Relaxed structures from a DFT study of the reaction C2H5* → H* + C2H4(g) (β-hydride elimination; the group's β H atom goes to a surface P atom that is bonded to its site) at two bonded surface atoms (In-C2H5 and bare P) on otherwise clean InP(110)

They can include metastable forms and reference structures, such as a clean host or a free molecule. Learned potentials proposed many of the starting structures, and made any amorphous part.

A slab (C2H17In30P30, net moment 1 μB), relaxed in r2SCAN+rVV10 with the first 24 atoms held:
79
Lattice="12.4857 0 0 0 11.7716 0 0 0 27.5" pbc="T T F"
H 0 1.01 6
H 4.162 1.01 6
H 8.324 1.01 6
H 0 6.896 6
H 4.162 6.896 6
H 8.324 6.896 6
H 2.081 3.589 6.261
H 6.243 3.589 6.261
H 10.405 3.589 6.261
H 2.081 9.475 6.261
H 6.243 9.475 6.261
H 10.405 9.475 6.261
In 0 0 7.429
In 4.162 0 7.429
In 8.324 0 7.429
P 2.081 4.414 7.429
P 6.243 4.414 7.429
P 10.405 4.414 7.429
In 0 5.886 7.429
In 4.162 5.886 7.429
In 8.324 5.886 7.429
P 2.081 10.3 7.429
P 6.243 10.3 7.429
P 10.405 10.3 7.429
P -0.001 1.389 9.531
P 4.162 1.39 9.533
P 8.325 1.389 9.531
In 2.08 2.866 9.478
In 6.244 2.866 9.478
In 10.405 2.87 9.486
P 0 7.284 9.53
P 4.162 7.272 9.533
P 8.323 7.284 9.53
In 2.088 8.754 9.483
In 6.235 8.754 9.483
In 10.405 8.758 9.483
P 2.078 4.32 11.572
P 6.245 4.32 11.572
P 10.405 4.314 11.595
In -0.001 5.802 11.585
In 4.161 5.796 11.599
In 8.325 5.802 11.585
P 2.086 10.188 11.601
P 6.237 10.188 11.601
P 10.405 10.199 11.595
In 0.007 11.681 11.586
In 4.162 11.686 11.591
In 8.316 11.681 11.586
P 0.025 1.421 13.649
P 8.299 1.422 13.648
P 4.161 1.426 13.661
In 10.405 2.861 13.739
P 4.161 7.207 13.692
P 0.004 7.289 13.67
P 8.32 7.29 13.67
In 2.103 2.941 13.754
In 6.219 2.942 13.754
In 2.121 8.731 13.753
In 6.202 8.731 13.753
In 10.405 8.761 13.751
In 8.351 5.389 15.337
In 12.461 5.388 15.336
In 0.008 11.295 15.298
In 4.161 11.301 15.315
In 8.317 11.296 15.297
In 4.157 5.769 15.836
P 2.086 4.231 15.926
P 6.236 4.237 15.922
P 10.406 4.129 15.971
P 2.083 10.052 15.957
P 6.241 10.054 15.956
P 10.405 10.066 15.954
H 3.24 7.555 17.642
H 5.011 7.634 17.594
C 4.156 6.96 17.691
H 5.138 5.483 18.945
C 4.228 6.087 18.927
H 3.378 5.403 18.991
H 4.224 6.691 19.842

A slab (H13In30P30, net moment 1 μB), relaxed in r2SCAN+rVV10 with the first 24 atoms held:
73
Lattice="12.4857 0 0 0 11.7716 0 0 0 27.5" pbc="T T F"
H 0 1.01 6
H 4.162 1.01 6
H 8.324 1.01 6
H 0 6.896 6
H 4.162 6.896 6
H 8.324 6.896 6
H 2.081 3.589 6.261
H 6.243 3.589 6.261
H 10.405 3.589 6.261
H 2.081 9.475 6.261
H 6.243 9.475 6.261
H 10.405 9.475 6.261
In 0 0 7.429
In 4.162 0 7.429
In 8.324 0 7.429
P 2.081 4.414 7.429
P 6.243 4.414 7.429
P 10.405 4.414 7.429
In 0 5.886 7.429
In 4.162 5.886 7.429
In 8.324 5.886 7.429
P 2.081 10.3 7.429
P 6.243 10.3 7.429
P 10.405 10.3 7.429
P 4.164 1.387 9.537
P 8.322 1.395 9.529
P 12.484 1.386 9.537
In 2.081 2.856 9.464
In 6.241 2.868 9.482
In 10.404 2.865 9.48
P 0.001 7.287 9.524
P 4.163 7.267 9.54
P 8.322 7.272 9.538
In 6.238 8.748 9.477
In 2.093 8.752 9.481
In 10.398 8.751 9.476
P 2.083 4.323 11.555
P 6.243 4.304 11.595
P 10.402 4.3 11.601
In 4.176 5.797 11.616
In 8.32 5.789 11.592
In 12.475 5.788 11.557
P 2.087 10.184 11.603
P 6.251 10.187 11.59
P 10.392 10.196 11.584
In 0 11.66 11.58
In 4.171 11.668 11.585
In 8.317 11.689 11.582
In 2.093 2.83 13.627
P 12.483 7.314 13.62
P 4.179 1.389 13.679
P 8.289 1.408 13.664
P 12.483 1.38 13.671
In 10.392 2.843 13.74
P 4.173 7.218 13.711
P 8.314 7.256 13.691
In 6.214 8.733 13.728
In 10.377 8.757 13.727
In 6.214 2.941 13.784
In 2.137 8.732 13.751
In 12.323 5.464 15.279
In 0 11.238 15.31
In 4.167 11.253 15.329
In 8.313 11.275 15.306
In 8.312 5.362 15.365
P 2.143 4.476 15.611
In 4.413 5.884 15.935
P 6.276 4.109 16.037
P 10.397 4.105 15.997
P 2.083 10.016 15.977
P 6.247 10.011 15.961
P 10.392 10.024 15.958
H 1.932 3.579 16.689
